Relaxed surfaces of Rb2Te (Fm-3m)

Miller indices refer to the conventional cell with roughly a = 8.4 Å. A slab's termination, or an adsorbate's site, needn't be the most stable one. Unless it was free, the lattice is the bulk crystal's, which may come from another functional.

A (111) slab (6 Rb and 3 Te atoms), relaxed in r2SCAN+rVV10:
9
Lattice="6.0034 0 0 -3.0017 5.1991 0 0 0 28.1545" pbc="T T F"
Rb 3.002 1.733 7.997
Te 0 0 9.155
Rb 0 3.466 10.416
Rb 0 0 12.849
Te 0 3.466 14.077
Rb 3.002 1.733 15.305
Rb 0 3.466 17.739
Te 3.002 1.733 18.999
Rb 0 0 20.158

A (331) slab (16 Rb and 8 Te atoms), relaxed in r2SCAN+rVV10:
24
Lattice="6.0034 0 0 3.0017 13.0842 0 0 0 30.5083" pbc="T T F"
Rb 3.002 2.201 7.958
Te 6.003 0.19 8.572
Rb 6.003 11.343 8.911
Rb 6.003 6.768 9.936
Te 3.002 4.859 10.427
Rb 6.003 2.8 11.002
Rb 3.002 11.753 11.858
Te 6.003 9.652 12.219
Rb 3.002 7.62 12.786
Rb 3.002 3.418 13.808
Te 6.003 1.343 14.363
Rb 6.003 12.365 14.801
Rb 6.003 8.294 15.707
Te 3.002 6.232 16.146
Rb 6.003 4.157 16.7
Rb 3.002 13.039 17.723
Te 6.003 11.007 18.289
Rb 3.002 8.907 18.65
Rb 3.002 4.775 19.506
Te 6.003 2.716 20.082
Rb 3.002 0.807 20.572
Rb 6.003 9.316 21.597
Te 3.002 7.385 21.937
Rb 6.003 5.374 22.55

A (110) slab (20 Rb and 10 Te atoms), relaxed in r2SCAN+rVV10:
30
Lattice="6.0034 0 0 0 16.9803 0 0 0 30.9086" pbc="T T F"
Rb 3.002 14.946 7.983
Rb 3.002 2.085 8.053
Te 0 0.031 8.152
Rb 0 6.159 10.918
Rb 0 10.818 10.897
Te 3.002 12.773 10.939
Rb 0 2.081 11.093
Te 3.002 4.212 11.057
Rb 0 14.923 11.059
Te 0 8.455 13.76
Rb 3.002 10.594 13.853
Rb 3.002 14.902 13.939
Rb 3.002 6.342 13.999
Te 0 0.037 14.092
Rb 3.002 2.134 14.087
Rb 0 10.602 16.822
Te 3.002 12.698 16.816
Rb 0 6.393 16.91
Rb 0 14.813 16.969
Rb 0 2.141 17.055
Te 3.002 4.28 17.149
Rb 3.002 10.654 19.816
Rb 3.002 14.792 19.85
Te 0 8.523 19.852
Rb 3.002 1.918 20.012
Rb 3.002 6.576 19.99
Te 0 16.943 19.969
Te 3.002 12.705 22.756
Rb 0 10.651 22.855
Rb 0 14.769 22.925

A (211) slab (36 Rb and 18 Te atoms), relaxed in r2SCAN+rVV10:
54
Lattice="12.0069 0 0 0 14.7054 0 0 0 31.4974" pbc="T T F"
Rb 3.013 3.073 7.924
Rb 2.999 10.841 7.994
Te 2.994 14.43 8.245
Rb 6.105 6.284 9.674
Rb 11.899 6.283 9.677
Rb 0.043 13.262 9.726
Rb 5.954 13.255 9.712
Te 0.135 9.76 9.896
Te 5.853 9.757 9.92
Te 3.005 4.816 11.091
Rb 9.004 8.814 11.328
Te 8.998 4.966 11.356
Rb 3 1.11 11.536
Rb 9.008 1.428 11.645
Rb 2.988 8.531 11.598
Rb 0.044 3.715 13.013
Rb 5.958 3.713 13.041
Te 6.072 14.702 13.13
Te 11.941 0.006 13.167
Rb 0.025 10.995 13.277
Rb 5.976 10.982 13.302
Rb 3.016 6.132 14.754
Rb 8.993 6.186 14.78
Rb 3.014 13.448 14.885
Rb 8.994 13.434 14.936
Te 9.023 9.813 15.004
Te 2.982 9.787 15.076
Te 0.02 4.918 16.421
Te 5.985 4.892 16.493
Rb 6.014 1.271 16.561
Rb 11.995 1.257 16.612
Rb 6.016 8.519 16.717
Rb 11.992 8.574 16.743
Rb 2.977 3.711 18.221
Rb 9.032 3.723 18.195
Te 3.067 14.7 18.33
Te 8.937 0.004 18.367
Rb 2.958 10.991 18.484
Rb 9.05 10.992 18.457
Rb 0.013 6.175 19.899
Rb 6 13.278 19.853
Rb 0.002 13.596 19.961
Te 6.01 9.739 20.141
Rb 6.005 5.891 20.17
Te 12.003 9.889 20.407
Te 2.867 4.945 21.601
Te 9.155 4.948 21.578
Rb 2.959 1.443 21.771
Rb 9.055 1.45 21.785
Rb 3.109 8.423 21.82
Rb 8.904 8.422 21.823
Te 0.008 0.275 23.252
Rb 0.002 3.864 23.503
Rb 11.996 11.632 23.574

A (110) slab (10 Rb and 5 Te atoms), relaxed in r2SCAN+rVV10:
15
Lattice="6.0034 0 0 0 8.4901 0 0 0 27.9069" pbc="T T F"
Rb 3.002 1.983 7.976
Rb 3.002 6.507 7.976
Te 0 0 8.088
Te 3.002 4.245 10.881
Rb 0 2.136 10.984
Rb 0 6.354 10.984
Te 0 0 13.953
Rb 3.002 2.128 13.953
Rb 3.002 6.363 13.953
Rb 0 2.136 16.923
Rb 0 6.354 16.923
Te 3.002 4.245 17.025
Te 0 0 19.819
Rb 3.002 1.983 19.931
Rb 3.002 6.507 19.931

A (211) slab (18 Rb and 9 Te atoms), relaxed in r2SCAN+rVV10 with the first 9 atoms held:
27
Lattice="6.0034 0 0 0 14.7054 0 0 0 29.7643" pbc="T T F"
Te 0 0 13.149
Rb 0 3.676 13.149
Rb 0 11.029 13.149
Rb 3.002 6.127 14.882
Te 3.002 9.804 14.882
Rb 3.002 13.48 14.882
Rb 0 1.225 16.615
Te 0 4.902 16.615
Rb 0 8.578 16.615
Rb 3.002 3.186 7.947
Rb 3.002 11.091 7.914
Te 3.002 14.592 8.169
Rb 0 13.526 9.605
Te 0 9.811 9.683
Rb 0 6.327 9.828
Te 3.002 4.906 11.232
Rb 3.002 8.69 11.409
Rb 3.002 1.144 11.486
Rb 3.002 3.757 18.278
Rb 3.002 10.917 18.355
Te 3.002 14.701 18.533
Rb 0 13.28 19.936
Te 0 9.796 20.082
Rb 0 6.081 20.159
Te 3.002 5.016 21.595
Rb 3.002 1.715 21.817
Rb 3.002 8.516 21.85

A (111) slab (10 Rb and 5 Te atoms), relaxed in r2SCAN+rVV10 with the first 5 atoms held:
15
Lattice="6.0034 0 0 -3.0017 5.1991 0 0 0 37.958" pbc="T T F"
Rb 3.002 1.733 15.303
Rb 0 3.466 17.754
Te 3.002 1.733 18.979
Rb 0 0 20.204
Rb 3.002 1.733 22.655
Rb 3.002 1.733 7.997
Te 0 0 9.155
Rb 0 3.466 10.416
Rb 0 0 12.849
Te 0 3.466 14.077
Te 0 0 23.881
Rb 0 3.466 25.109
Rb 0 0 27.542
Te 0 3.466 28.803
Rb 3.002 1.733 29.961
